Relaxed point defects in MgCdSe2 (Pna21)

Each is one defect in a periodic cell, named by the atoms that it adds and removes. Nearby atoms may have rearranged, and its site needn't be the most stable one. Unless it was free, the lattice is the bulk crystal's, which may come from another functional.

One Se vacancy (Cd12Mg12Se23, charge -2), relaxed in r2SCAN:
47
Lattice="-7.4116 0 6.9557 0 -8.5448 6.9557 7.4116 8.5448 6.9557" pbc="T T T"
Se 0.699 1.171 2.643
Cd -0.625 -1.007 3.357
Se -0.689 -0.981 5.992
Se -4.264 1.061 6.035
Se -0.538 -5.182 6.099
Se 3.155 1.009 6.071
Se -0.598 3.288 6.137
Se 3.066 5.423 6.236
Mg -3.075 -1.019 6.999
Cd 0.662 1.116 7.038
Cd 4.325 3.234 6.969
Mg 0.535 -2.99 7.054
Se -6.8 -3.255 9.513
Cd -0.246 -1.741 9.454
Se 4.252 7.564 9.5
Se 4.149 -1.167 9.59
Se -3.056 -0.998 9.554
Se 0.562 5.285 9.594
Se -2.883 -5.302 9.698
Se 0.649 1.031 9.684
Se 4.383 3.143 9.667
Se -3.042 3.204 9.679
Mg -4.259 -7.398 10.423
Mg 3.1 1.003 10.405
Mg -4.246 1.089 10.429
Mg -0.607 3.125 10.434
Cd 3.076 5.344 10.423
Mg -0.327 -5.157 10.513
Cd -4.292 -3.129 10.485
Mg 6.829 3.218 10.461
Cd 2.133 -3.788 10.575
Se -0.655 -1.17 12.975
Se 3.15 1.084 13.023
Se -0.558 3.233 13.032
Se 3.075 5.431 13.111
Se -0.63 7.468 13.105
Se -4.425 -3.12 13.169
Cd -6.757 -7.422 13.9
Mg 4.319 -1.036 13.882
Cd 0.587 0.948 13.883
Mg 0.619 5.344 13.891
Cd -3.088 -5.294 14.008
Mg 0.616 -3.138 13.962
Mg -3.012 -1.074 13.991
Cd 4.364 3.255 13.981
Se 0.672 1.118 16.598
Cd -0.769 -1.072 17.351

One Se vacancy (Cd12Mg12Se23, charge +1, atomic moments summing to 0.3 μB), relaxed in r2SCAN:
47
Lattice="-7.4116 0 6.9557 0 -8.5448 6.9557 7.4116 8.5448 6.9557" pbc="T T T"
Se 0.739 1.151 2.599
Cd -0.689 -0.919 3.431
Mg 0.647 -3.197 5.728
Se -0.605 -5.354 6.02
Se -4.232 1.006 6.025
Se 3.168 1 6.036
Se -0.631 -1.063 6.109
Se -0.556 3.263 6.075
Se 3.043 5.389 6.153
Mg -3.058 -1.086 6.916
Cd 0.693 1.082 6.965
Cd 4.32 3.214 6.966
Se -3.033 -1.027 9.497
Se 4.25 7.504 9.526
Se -2.938 -5.414 9.6
Se 4.186 -1.083 9.585
Se 0.64 1.179 9.635
Se 4.308 3.156 9.632
Se 0.557 5.3 9.567
Se -3.105 3.213 9.664
Se -6.788 -3.243 9.776
Mg -4.299 -7.474 10.417
Cd 2.75 -3.232 10.428
Mg -4.26 1.061 10.425
Mg 6.732 3.103 10.403
Mg -0.549 -5.434 10.506
Cd -4.131 -3.23 10.45
Mg 3.083 1.056 10.456
Mg -0.661 3.263 10.503
Cd 3.039 5.331 10.498
Cd -0.665 -0.846 10.609
Se 3.126 1.01 13.02
Se -4.286 -3.173 13.111
Se -0.565 3.264 13.088
Se -0.648 -1.137 13.19
Se 3.021 5.397 13.171
Se -0.645 7.393 13.162
Cd -6.732 -7.51 13.835
Mg 4.312 -1.078 13.911
Cd 4.313 3.207 13.887
Cd -3.059 -5.384 13.971
Mg 0.651 -3.219 13.966
Mg -3.108 -1.063 13.984
Cd 0.647 1.068 13.966
Mg 0.607 5.337 14.057
Se 0.653 1.069 16.618
Cd -0.706 -1.1 17.436

One Se vacancy (Cd12Mg12Se23, charge -1, atomic moments summing to 0.4 μB), relaxed in r2SCAN:
47
Lattice="-7.4116 0 6.9557 0 -8.5448 6.9557 7.4116 8.5448 6.9557" pbc="T T T"
Se 0.737 1.173 2.668
Cd -0.617 -1.005 3.42
Se -4.271 1.034 6.028
Se -0.537 -5.178 6.125
Se -0.67 -1.011 6.08
Se 3.165 0.994 6.065
Se -0.573 3.294 6.111
Se 3.029 5.411 6.145
Mg -3.088 -1.043 6.994
Cd 0.678 1.119 7.027
Cd 4.31 3.239 6.952
Mg 0.569 -3.013 7.076
Se -6.802 -3.238 9.532
Se 4.272 7.539 9.505
Se 4.124 -1.176 9.568
Se -2.976 -1.057 9.555
Se 4.371 3.144 9.647
Se 0.544 5.284 9.581
Se -2.879 -5.332 9.691
Se 0.609 1.033 9.678
Se -3.127 3.227 9.662
Cd -0.198 -1.673 9.813
Mg -4.279 -7.429 10.406
Cd 2.313 -3.404 10.387
Mg -4.201 1.036 10.431
Mg 3.076 1.022 10.403
Mg -0.671 3.156 10.438
Cd 3.066 5.337 10.437
Mg -0.349 -5.194 10.508
Cd -4.29 -3.168 10.47
Mg 6.82 3.223 10.467
Se -0.643 -1.177 12.907
Se 3.136 1.063 13.01
Se -0.578 3.243 13.024
Se 3.062 5.412 13.117
Se -0.646 7.466 13.115
Se -4.413 -3.135 13.165
Cd -6.764 -7.426 13.911
Mg -3.011 -1.091 13.947
Mg 4.299 -1.059 13.876
Cd 0.578 0.964 13.861
Mg 0.609 5.347 13.902
Cd -3.089 -5.324 13.972
Mg 0.611 -3.132 13.962
Cd 4.351 3.233 13.971
Se 0.643 1.106 16.579
Cd -0.766 -1.08 17.381

One Mg vacancy (Cd12Mg11Se24, charge -2), relaxed in r2SCAN:
47
Lattice="-7.4116 0 6.9557 0 -8.5448 6.9557 7.4116 8.5448 6.9557" pbc="T T T"
Se 0.638 1.116 2.664
Cd -0.61 -1.061 3.609
Se 3.121 1.004 6.042
Se -0.515 -5.194 6.082
Se -4.271 1.013 6.062
Se -0.563 3.237 6.053
Se 3.067 5.394 6.148
Se -0.596 -1.249 6.195
Mg -3 -1.057 6.927
Cd 0.548 0.957 6.911
Cd 4.325 3.181 6.949
Se 0.554 -3.264 9.41
Se -6.835 -3.253 9.523
Se -3.134 -1.02 9.519
Se 4.274 -1.039 9.515
Se 0.579 5.287 9.517
Se 4.293 7.529 9.519
Se -3.057 -5.389 9.616
Se 0.639 1.109 9.622
Se 4.367 3.147 9.623
Se -3.058 3.162 9.617
Mg -0.584 -5.281 10.412
Cd 2.94 -3.227 10.397
Cd -0.599 -1.172 10.408
Mg -4.326 1.062 10.411
Mg 3.079 1.051 10.408
Mg -0.626 3.186 10.414
Mg -4.298 -7.468 10.454
Cd -4.324 -3.204 10.548
Mg 6.81 3.218 10.528
Cd 3.086 5.343 10.453
Se 3.134 1.019 12.991
Se -0.569 3.26 12.999
Se -4.465 -3.153 13.144
Se -0.651 -1.108 13.111
Se 3.065 5.389 13.109
Se -0.632 7.429 13.101
Cd -6.817 -7.377 13.88
Cd -3.11 -5.239 13.856
Mg 0.613 -3.211 13.881
Mg -3.132 -1.151 13.864
Mg 4.337 -1.064 13.903
Cd 0.638 1.066 13.924
Cd 4.458 3.203 13.88
Mg 0.635 5.348 13.933
Se 0.656 1.125 16.592
Cd -0.649 -1.066 17.391

One Mg vacancy (Cd12Mg11Se24, charge -1, atomic moments summing to 0.6 μB), relaxed in r2SCAN:
47
Lattice="-7.4116 0 6.9557 0 -8.5448 6.9557 7.4116 8.5448 6.9557" pbc="T T T"
Se 0.646 1.114 2.671
Cd -0.619 -1.065 3.553
Se 3.119 1.025 6.039
Se -0.598 3.233 6.044
Se -0.503 -5.193 6.093
Se -4.255 0.995 6.066
Se -0.592 -1.22 6.161
Se 3.056 5.396 6.15
Cd 0.586 0.985 6.934
Mg -3.028 -1.106 6.954
Cd 4.332 3.201 6.96
Se 0.575 -3.275 9.378
Se -6.846 -3.251 9.509
Se -3.12 -1.028 9.535
Se 4.269 -1.037 9.527
Se 0.575 5.287 9.52
Se 4.289 7.528 9.525
Se -3.058 -5.382 9.626
Se 0.64 1.106 9.622
Se 4.365 3.148 9.629
Se -3.058 3.165 9.624
Mg -4.306 -7.471 10.448
Mg -0.583 -5.283 10.4
Cd 2.952 -3.223 10.414
Cd -0.577 -1.168 10.402
Mg -4.317 1.067 10.412
Mg 3.083 1.056 10.419
Mg -0.621 3.19 10.421
Cd 3.079 5.337 10.443
Cd -4.357 -3.204 10.488
Mg 6.8 3.225 10.512
Se 3.133 1.018 13.001
Se -0.573 3.255 13
Se -4.427 -3.139 13.12
Se -0.659 -1.122 13.097
Se 3.063 5.371 13.106
Se -0.632 7.444 13.101
Cd -6.799 -7.399 13.903
Cd -3.124 -5.286 13.899
Mg 0.609 -3.217 13.895
Mg -3.127 -1.093 13.897
Mg 4.335 -1.066 13.905
Cd 0.632 1.062 13.927
Cd 4.444 3.194 13.886
Mg 0.626 5.349 13.91
Se 0.651 1.131 16.6
Cd -0.647 -1.065 17.388

One interstitial Se atom (Cd12Mg12Se25, charge -2), loosely relaxed in r2SCAN:
49
Lattice="-7.4116 0 6.9557 0 -8.5448 6.9557 7.4116 8.5448 6.9557" pbc="T T T"
Se 0.343 0.628 2.879
Cd -0.723 -1.511 3.75
Se 3.085 1.061 5.89
Se -0.615 3.223 5.919
Se -0.64 -5.325 5.951
Se -4.192 0.936 5.976
Se 3.058 5.37 6.041
Se -0.595 -1.314 6.371
Cd 0.585 1.055 6.844
Cd 4.319 3.182 6.851
Mg -3.063 -1.109 6.964
Mg 0.72 -3.414 7.259
Se 1.791 -5.387 8.562
Se 0.667 5.331 9.384
Se -6.764 -3.44 9.516
Se 4.298 -1.091 9.484
Se -3.31 -0.867 9.497
Se 0.771 1.186 9.547
Se 4.373 3.079 9.543
Se 4.309 7.415 9.483
Se -2.946 -5.381 9.58
Se 0.328 -2.821 9.828
Se -2.629 3.149 9.79
Mg -0.361 -5.372 10.217
Mg -4.549 1.319 10.193
Cd 2.99 -3.364 10.257
Mg -4.157 -7.511 10.403
Cd -4.241 -3.185 10.422
Mg 3.147 0.978 10.407
Mg 6.803 3.08 10.387
Cd 3.098 5.275 10.395
Cd -0.875 -0.669 10.526
Mg -0.283 3.266 10.516
Se -4.308 -3.099 13.05
Se 3.159 0.954 12.985
Se -0.496 3.257 13.077
Se 3.05 5.361 13.066
Se -0.606 7.434 13.067
Se -0.683 -1.012 13.179
Mg 0.581 -3.222 13.716
Mg 4.365 -1.148 13.87
Mg -3.146 -0.991 13.858
Cd 4.345 3.174 13.888
Mg 0.635 5.377 13.941
Cd 0.701 1.077 13.997
Cd -6.726 -7.455 14.076
Cd -3.109 -5.349 14.061
Se 0.761 1.043 16.632
Cd -0.613 -1.13 17.353

One interstitial Se atom (Cd12Mg12Se25, charge -1, atomic moments summing to 0.7 μB), loosely relaxed in r2SCAN:
49
Lattice="-7.4116 0 6.9557 0 -8.5448 6.9557 7.4116 8.5448 6.9557" pbc="T T T"
Se 0.363 0.692 2.787
Cd -0.763 -1.498 3.685
Se 3.105 1.038 5.909
Se -0.58 3.224 5.944
Se -0.645 -5.353 5.955
Se -4.182 0.938 5.983
Se 3.062 5.37 6.091
Se -0.575 -1.294 6.296
Cd 0.615 1.047 6.864
Cd 4.331 3.174 6.873
Mg -3.038 -1.116 6.968
Mg 0.674 -3.452 7.213
Se 1.696 -5.574 8.65
Se 0.672 5.351 9.41
Se -6.757 -3.406 9.516
Se 4.302 -1.032 9.494
Se -3.256 -0.906 9.517
Se 4.298 7.452 9.478
Se -2.958 -5.359 9.599
Se 0.739 1.22 9.551
Se 4.376 3.107 9.553
Se -2.711 3.234 9.74
Se 0.427 -2.85 9.763
Mg -4.471 1.267 10.249
Mg -0.425 -5.322 10.289
Mg -4.176 -7.486 10.401
Cd 3.04 -3.259 10.353
Mg 3.127 1.027 10.416
Mg 6.804 3.102 10.377
Cd 3.107 5.291 10.406
Cd -4.26 -3.191 10.473
Cd -0.806 -0.703 10.519
Mg -0.342 3.304 10.498
Se 3.145 0.964 12.988
Se -0.623 7.379 13.043
Se -4.339 -3.166 13.124
Se -0.511 3.245 13.056
Se 3.072 5.367 13.074
Se -0.691 -1.05 13.162
Mg 0.595 -3.215 13.769
Cd -6.747 -7.53 13.9
Mg 4.359 -1.126 13.866
Mg -3.148 -1.028 13.877
Cd 4.327 3.169 13.903
Mg 0.653 5.345 13.925
Cd -3.061 -5.381 14.014
Cd 0.678 1.059 13.976
Se 0.757 1.071 16.617
Cd -0.607 -1.096 17.333

Se in place of one Mg atom (Cd12Mg11Se25, charge +2), relaxed in r2SCAN:
48
Lattice="-7.4116 0 6.9557 0 -8.5448 6.9557 7.4116 8.5448 6.9557" pbc="T T T"
Se 0.663 1.115 2.68
Cd -0.658 -1.083 3.357
Se -4.245 0.976 6.008
Se 3.163 1.038 6.039
Se -0.599 3.279 5.979
Se -0.599 -5.329 6.11
Se -0.627 -1.06 6.121
Se 3.031 5.386 6.109
Se 0.6 -3.201 6.94
Mg -3.139 -1.115 6.973
Cd 0.72 1.2 6.969
Cd 4.355 3.24 6.969
Se 0.587 -3.216 9.448
Se -6.833 -3.251 9.516
Se -3.152 -1.028 9.524
Se 4.287 -0.99 9.513
Se 0.559 5.299 9.499
Se 4.26 7.511 9.511
Se -3.088 -5.399 9.621
Se 0.663 1.161 9.6
Se -3.045 3.13 9.621
Se 4.355 3.167 9.633
Mg -4.349 -7.505 10.391
Mg -0.673 -5.408 10.373
Cd -4.356 -3.218 10.383
Cd 3.234 -3.196 10.438
Cd -0.689 -0.922 10.421
Mg -4.317 1.067 10.446
Mg 3.098 1.085 10.429
Mg -0.605 3.231 10.447
Mg 6.792 3.215 10.366
Cd 3.044 5.328 10.413
Se -0.644 -1.138 13.044
Se 3.123 0.994 12.99
Se -0.575 3.25 13.005
Se -4.279 -3.186 13.104
Se 3.038 5.39 13.079
Se -0.66 7.434 13.087
Mg 0.612 -3.203 13.904
Mg 4.313 -1.083 13.895
Mg -3.048 -0.995 13.928
Cd 0.621 1.061 13.904
Cd 4.183 3.195 13.939
Mg 0.601 5.34 13.887
Cd -6.689 -7.598 13.956
Cd -3.033 -5.458 13.953
Se 0.632 1.127 16.575
Cd -0.618 -1.066 17.381

Se in place of one Mg atom (Cd12Mg11Se25, charge -2), loosely relaxed in r2SCAN:
48
Lattice="-7.4116 0 6.9557 0 -8.5448 6.9557 7.4116 8.5448 6.9557" pbc="T T T"
Se 0.543 1.152 2.676
Cd -0.711 -1.025 3.551
Se 2.092 -2.541 6
Se -0.544 -5.178 6.091
Se -0.651 -1.215 6.15
Se -4.348 0.882 6.063
Se 3.172 1.087 6.1
Se -0.415 3.102 6.106
Se 2.982 5.445 6.152
Mg -3.061 -1.163 6.95
Cd 0.666 0.858 6.989
Cd 4.3 3.292 6.967
Se -7.061 -3.242 9.411
Se 0.426 -3.274 9.474
Se 4.17 -1.07 9.498
Se -3.181 -0.983 9.516
Se 0.496 5.285 9.518
Se 4.189 7.555 9.512
Se -3.202 -5.341 9.602
Se 4.281 3.155 9.635
Se 0.568 1.067 9.667
Se -3.14 3.118 9.755
Mg -4.38 -7.436 10.449
Cd 2.83 -3.228 10.41
Cd -4.581 -3.084 10.393
Mg 3.018 1.041 10.399
Mg -0.666 3.171 10.428
Cd 3.006 5.354 10.442
Mg -0.745 -5.27 10.496
Cd -0.679 -1.192 10.546
Mg -4.444 1.019 10.5
Mg 6.711 3.226 10.539
Se -3.043 -3.507 12.857
Se 3.117 1.038 12.974
Se -0.61 3.3 12.987
Se 3.011 5.339 13.1
Se -0.707 7.465 13.056
Se -0.638 -0.968 13.207
Mg 0.565 5.391 13.848
Cd -6.899 -7.378 13.9
Mg 0.506 -3.183 13.881
Mg -3.212 -1.131 13.859
Mg 4.276 -1.046 13.897
Cd 4.438 3.168 13.896
Cd 0.661 1.171 13.956
Cd -2.933 -5.754 14.117
Se 0.577 1.155 16.623
Cd -0.739 -1.057 17.339

Se in place of one Mg atom (Cd12Mg11Se25, charge +1, atomic moments summing to 0.6 μB), relaxed in r2SCAN:
48
Lattice="-7.4116 0 6.9557 0 -8.5448 6.9557 7.4116 8.5448 6.9557" pbc="T T T"
Se 0.671 1.132 2.673
Cd -0.627 -1.083 3.348
Se -0.635 -5.436 6.048
Se -4.243 1.027 6.006
Se 3.187 1.028 6.03
Se -0.582 3.271 6.031
Se -0.667 -0.972 6.064
Se 3.058 5.384 6.122
Mg -3.116 -1.061 6.938
Cd 0.735 1.171 6.966
Cd 4.37 3.223 6.956
Se 0.128 -3.221 7.119
Se -6.805 -3.255 9.495
Se -3.139 -1.026 9.496
Se 4.302 -0.998 9.502
Se 0.581 5.297 9.5
Se 4.273 7.522 9.502
Se -3.07 -5.39 9.602
Se 0.61 -3.242 9.601
Se 0.669 1.127 9.607
Se -3.027 3.127 9.601
Se 4.365 3.16 9.62
Mg -4.327 -7.483 10.395
Mg -0.668 -5.395 10.434
Cd 3.235 -3.21 10.434
Cd -0.684 -0.98 10.447
Mg -4.3 1.064 10.429
Mg 3.106 1.07 10.417
Mg -0.593 3.213 10.415
Mg 6.81 3.223 10.359
Cd 3.069 5.334 10.413
Cd -4.325 -3.208 10.458
Se 3.114 0.979 12.977
Se -0.558 3.256 12.982
Se -4.337 -3.149 13.094
Se -0.638 -1.124 13.08
Se 3.072 5.396 13.077
Se -0.644 7.419 13.082
Cd -6.676 -7.593 13.947
Cd -3.082 -5.319 13.905
Mg 0.627 -3.197 13.894
Mg -3.075 -1.069 13.895
Mg 4.329 -1.08 13.89
Cd 0.622 1.068 13.903
Cd 4.225 3.171 13.911
Mg 0.632 5.336 13.875
Se 0.65 1.128 16.569
Cd -0.613 -1.064 17.371

Se in place of one Mg atom (Cd12Mg11Se25, charge -1, atomic moments summing to 0.6 μB), loosely relaxed in r2SCAN:
48
Lattice="-7.4116 0 6.9557 0 -8.5448 6.9557 7.4116 8.5448 6.9557" pbc="T T T"
Se 0.634 1.111 2.631
Cd -0.639 -1.036 3.553
Se -4.356 0.885 6.032
Se 3.107 1.092 6.034
Se -0.574 3.302 5.99
Se -0.545 -5.218 6.085
Se -0.73 -0.957 6.175
Se 2.989 5.4 6.161
Se 1.606 -2.437 6.708
Mg -3.135 -1.162 6.97
Cd 0.612 1.153 6.959
Cd 4.315 3.247 6.98
Se -3.052 -5.514 9.518
Se 0.508 -3.206 9.5
Se -3.166 -1.025 9.527
Se 4.249 -1.049 9.546
Se 0.547 5.291 9.504
Se 4.277 7.471 9.518
Se -6.885 -3.258 9.561
Se 0.602 1.137 9.635
Se 4.341 3.126 9.64
Se -3.088 3.152 9.651
Cd -4.334 -3.316 10.213
Mg -4.326 -7.538 10.42
Mg -0.623 -5.326 10.354
Cd 2.942 -3.207 10.442
Mg 3.043 1.04 10.412
Mg -4.363 1.053 10.425
Mg -0.641 3.218 10.447
Cd -0.655 -1.084 10.5
Mg 6.772 3.174 10.538
Cd 3.041 5.308 10.451
Se -3.692 -3.362 12.822
Se 3.063 0.949 12.975
Se -0.604 3.286 13.016
Se 3.022 5.298 13.119
Se -0.678 7.393 13.095
Se -0.76 -1.017 13.163
Cd 4.414 3.082 13.785
Cd -6.903 -7.427 13.857
Mg 0.522 -3.121 13.878
Mg -3.32 -1.07 13.939
Mg 4.299 -1.094 13.898
Cd 0.593 1.091 13.936
Cd -2.999 -5.659 13.983
Mg 0.597 5.342 13.951
Se 0.639 1.12 16.6
Cd -0.656 -1.069 17.384

Mg in place of one Se atom (Cd12Mg13Se23, charge +2), relaxed in r2SCAN:
48
Lattice="-7.4116 0 6.9557 0 -8.5448 6.9557 7.4116 8.5448 6.9557" pbc="T T T"
Se 0.736 1.101 2.689
Cd -0.692 -0.968 3.5
Mg 0.547 -3.319 5.558
Se -0.637 -5.457 6.043
Se 3.062 0.921 6.136
Se -4.22 0.966 6.141
Se 3.019 5.348 6.131
Se -0.516 -1.105 6.29
Cd 0.548 1.379 6.952
Cd 4.298 3.186 6.959
Mg -3.02 -1.111 7.127
Mg 1.71 -1.295 8.05
Se 4.114 -1.052 9.443
Se 0.6 0.968 9.595
Se 4.281 3.202 9.626
Se 0.528 5.187 9.639
Se 4.245 7.504 9.602
Se -3.096 -5.414 9.67
Se -2.809 -1.048 9.692
Se -6.823 -3.292 9.812
Se -3.262 3.294 9.805
Cd 2.42 -3.112 10.444
Cd -0.141 -1.658 10.394
Mg 3.063 1.118 10.434
Mg 6.681 2.987 10.416
Mg -4.377 -7.518 10.516
Cd -4.175 -3.128 10.462
Mg -4.215 1.009 10.497
Mg -0.749 3.134 10.507
Mg -0.753 -5.618 10.561
Cd 3.019 5.344 10.589
Se -0.753 -5.126 13.044
Se -0.493 -1.174 13.028
Se 3.161 0.98 12.999
Se -0.586 3.185 13.086
Se -0.689 7.338 13.173
Se -4.435 -3.053 13.272
Se 3.038 5.411 13.262
Mg -2.833 -1.028 13.836
Cd -6.748 -7.599 13.903
Cd 0.691 1.02 13.931
Cd 4.278 3.176 13.937
Mg 4.274 -1.125 13.96
Mg 0.581 5.277 14.02
Cd -3.231 -5.36 14.141
Mg 0.671 -3.189 14.056
Se 0.609 0.972 16.602
Cd -0.72 -1.19 17.454

Mg in place of one Se atom (Cd12Mg13Se23, charge +4), relaxed in r2SCAN:
48
Lattice="-7.4116 0 6.9557 0 -8.5448 6.9557 7.4116 8.5448 6.9557" pbc="T T T"
Se 0.592 1.079 2.544
Cd -0.694 -1.089 3.407
Se -0.642 -5.456 5.948
Mg 0.62 -3.296 5.939
Se -4.31 0.972 5.942
Se 3.164 0.971 6.034
Se -0.689 -1.173 6.102
Se -0.568 3.068 6.102
Mg -3.143 -1.117 6.799
Cd 4.351 3.172 6.835
Cd 0.689 0.876 6.967
Se -3.391 -1.063 9.38
Se 4.335 3.4 9.444
Se 0.498 5.223 9.445
Se -3.166 -5.447 9.533
Se 4.224 7.562 9.502
Se 4.163 -1.008 9.582
Se -2.903 2.846 9.572
Se -6.811 -3.304 9.684
Se 0.794 0.823 9.71
Mg 6.713 3.139 10.345
Mg -4.473 -7.503 10.353
Mg -4.495 1.005 10.445
Mg 3.31 1.355 10.354
Mg -0.446 3.058 10.388
Cd 2.95 5.462 10.431
Cd 3.884 -3.437 10.469
Cd -4.263 -3.288 10.505
Mg -0.997 -5.96 10.64
Cd -1.253 -0.593 10.559
Mg 1.859 -0.92 11.666
Se 2.941 -3.027 12.9
Se 3.093 0.989 12.92
Se -0.587 3.287 12.931
Se -0.536 -1.146 13.013
Se 2.963 5.357 13.064
Se -0.666 7.316 13.092
Se -4.28 -3.201 13.168
Cd -6.776 -7.592 13.798
Cd -3.113 -5.47 13.872
Mg 0.55 -3.373 13.878
Mg -3.086 -1.091 13.935
Mg 4.38 -1.042 13.947
Cd 4.37 3.332 13.869
Cd 0.59 1.204 13.973
Mg 0.601 5.303 14.031
Se 0.509 1.029 16.549
Cd -0.655 -1.164 17.42

Mg in place of one Se atom (Cd12Mg13Se23, charge -2), loosely relaxed in r2SCAN:
48
Lattice="-7.4116 0 6.9557 0 -8.5448 6.9557 7.4116 8.5448 6.9557" pbc="T T T"
Se 0.648 1.47 2.638
Cd -0.558 -0.818 3.336
Se -0.529 -5.235 5.953
Se -0.63 -1.022 5.956
Se 3.12 1.002 6.044
Se -4.226 1.038 6.078
Se -0.47 3.263 6.243
Se 2.899 5.448 6.37
Mg 0.649 -3.097 6.894
Cd 4.258 3.223 6.923
Mg -3.003 -1.05 7.004
Cd 0.648 0.999 7.152
Cd 2.361 -3.27 9.288
Cd -0.815 -2.508 9.255
Se -6.893 -3.172 9.476
Se 4.301 -1.045 9.482
Se -3.237 -0.886 9.516
Se 4.274 7.567 9.545
Se -3.076 -5.427 9.639
Se 4.324 3.132 9.619
Se -2.971 3.251 9.689
Se 0.601 0.744 9.782
Se 0.577 5.171 10
Cd -4.322 -3.143 10.284
Mg 3.066 0.994 10.375
Mg -4.325 1.222 10.407
Mg 6.784 3.246 10.356
Mg -4.323 -7.467 10.492
Mg -0.593 2.887 10.531
Cd 3.186 5.348 10.511
Mg -0.637 -5 10.57
Mg 0.912 -2.58 11.569
Se -4.279 -3.158 12.953
Se 3.174 1.062 12.987
Se -0.589 3.167 13.119
Se 3.103 5.409 13.175
Se -0.657 7.486 13.185
Se -0.497 -1.237 13.324
Cd -6.733 -7.379 13.901
Mg -3.017 -1.075 13.865
Mg 4.279 -1.046 13.94
Cd 4.443 3.225 13.944
Mg 0.611 5.336 13.859
Cd -3.013 -5.314 14
Cd 0.705 1.006 14.012
Mg 0.587 -3.275 14.479
Se 0.656 1.114 16.672
Cd -0.72 -1.06 17.454

Mg in place of one Se atom (Cd12Mg13Se23, charge -4), relaxed in r2SCAN:
48
Lattice="-7.4116 0 6.9557 0 -8.5448 6.9557 7.4116 8.5448 6.9557" pbc="T T T"
Se 0.509 1.09 2.727
Cd -0.625 -1.168 3.445
Se -0.504 -5.269 5.969
Se -0.623 -1.15 6.096
Se -4.271 1.03 6.086
Se 3.135 1.081 6.078
Se -0.613 3.138 6.217
Cd 4.287 3.402 6.783
Mg -3.03 -1.038 7.028
Cd -2.917 -5.25 7.062
Mg 0.729 -3.173 7.115
Cd 0.651 0.966 7.141
Se -6.696 -3.32 9.5
Cd -0.823 -2.694 9.495
Se 4.196 -0.996 9.525
Se -3.28 -0.812 9.505
Se 4.476 3.316 9.521
Se 0.546 5.266 9.511
Se 4.225 7.495 9.491
Cd 1.676 -4.087 9.569
Se -3.206 -5.601 9.663
Se 0.871 1.09 9.798
Se -2.933 3.216 9.767
Cd -4.072 -3.151 10.367
Mg 3.334 1.235 10.371
Mg -4.413 1.255 10.435
Mg 6.878 3.207 10.386
Cd 3.026 5.339 10.434
Mg -4.433 -7.611 10.499
Mg -0.52 3.105 10.458
Mg -0.721 -5.289 10.552
Mg 1.388 -1.48 10.712
Se 2.975 -2.999 12.91
Se -4.253 -3.078 13.015
Se -0.555 -1.096 12.983
Se 3.245 1.116 12.983
Se -0.512 3.26 13.04
Se 3.095 5.423 13.1
Se -0.629 7.445 13.133
Mg 0.595 -3.217 13.842
Mg 4.292 -1.067 13.877
Mg -2.977 -1 13.9
Cd 0.696 1.005 13.919
Mg 0.654 5.357 13.92
Cd -6.759 -7.399 14.004
Cd -3.132 -5.264 14.106
Se 0.586 1.039 16.603
Cd -0.779 -1.142 17.392

Mg in place of one Se atom (Cd12Mg13Se23, charge +3, atomic moments summing to 0.4 μB), relaxed in r2SCAN:
48
Lattice="-7.4116 0 6.9557 0 -8.5448 6.9557 7.4116 8.5448 6.9557" pbc="T T T"
Se 0.675 1.096 2.572
Cd -0.699 -0.998 3.448
Mg 0.63 -3.271 5.742
Se -0.634 -5.442 5.95
Se -4.28 0.967 5.97
Se 3.164 0.978 6.033
Se -0.656 -1.148 6.129
Se -0.561 3.133 6.086
Mg -3.113 -1.134 6.816
Cd 4.338 3.195 6.842
Cd 0.693 0.951 6.99
Se -3.25 -1.069 9.399
Se -3.095 -5.473 9.517
Se 4.349 3.36 9.48
Se 0.507 5.239 9.514
Se 4.237 7.535 9.523
Se 4.186 -1.019 9.565
Se -3.043 3.052 9.601
Se 0.716 0.994 9.703
Se -6.807 -3.277 9.763
Cd 2.997 -3.387 10.237
Mg 3.254 1.291 10.275
Mg 6.731 3.094 10.341
Mg -4.419 -7.51 10.382
Cd -0.93 -0.961 10.386
Mg -4.365 1.021 10.433
Cd -4.195 -3.289 10.458
Mg -0.6 3.158 10.461
Cd 2.964 5.417 10.46
Mg -0.848 -5.793 10.581
Mg 1.843 -1.063 11.619
Se 3.073 0.915 12.874
Se 2.987 -3.08 13.01
Se -0.555 -1.178 13.024
Se -0.568 3.278 13.017
Se -4.282 -3.204 13.122
Se 2.973 5.339 13.105
Se -0.642 7.343 13.14
Cd -6.752 -7.557 13.82
Cd 4.339 3.241 13.825
Cd -3.091 -5.451 13.899
Mg 0.595 -3.339 13.949
Mg -3.091 -1.091 13.929
Mg 4.379 -1.075 13.955
Cd 0.586 1.131 13.961
Mg 0.601 5.315 14.072
Se 0.562 1.006 16.56
Cd -0.702 -1.169 17.45

Mg in place of one Se atom (Cd12Mg13Se23, charge +1, atomic moments summing to 0.4 μB), loosely relaxed in r2SCAN:
48
Lattice="-7.4116 0 6.9557 0 -8.5448 6.9557 7.4116 8.5448 6.9557" pbc="T T T"
Se 0.739 1.102 2.682
Cd -0.707 -0.92 3.491
Mg 0.553 -3.291 5.544
Se -0.629 -5.438 6.012
Se 3.067 0.898 6.149
Se -4.226 0.968 6.102
Se 3.002 5.357 6.147
Se -0.527 -1.083 6.25
Cd 0.563 1.381 7.009
Cd 4.258 3.189 6.966
Mg -3.027 -1.107 7.084
Mg 1.677 -1.364 8.079
Se 4.035 -1.163 9.506
Se -2.865 -1.064 9.65
Se 4.283 3.162 9.638
Se 0.503 5.247 9.647
Se 4.232 7.478 9.588
Se -2.907 -5.413 9.708
Se 0.604 1.099 9.651
Se -6.808 -3.285 9.799
Se -3.234 3.238 9.805
Cd -0.193 -1.598 10.281
Mg 3.064 1.064 10.45
Mg 6.704 3.008 10.385
Mg -4.307 -7.484 10.478
Mg -0.408 -5.299 10.512
Cd 2.086 -3.506 10.499
Cd -4.141 -3.198 10.453
Mg -4.228 0.983 10.496
Mg -0.744 3.182 10.528
Cd 3 5.314 10.568
Se -0.525 -1.176 12.988
Se 3.165 1.003 13.028
Se -0.744 -5.146 13.071
Se -0.605 3.209 13.118
Se 3.037 5.395 13.248
Se -0.688 7.368 13.174
Se -4.426 -3.081 13.258
Cd -6.735 -7.567 13.92
Mg -2.842 -1.049 13.916
Cd 0.667 1.009 13.908
Mg 4.266 -1.126 13.95
Cd 4.314 3.188 13.996
Mg 0.58 5.301 14.024
Cd -3.193 -5.386 14.145
Mg 0.642 -3.189 14.053
Se 0.644 0.993 16.59
Cd -0.778 -1.138 17.445
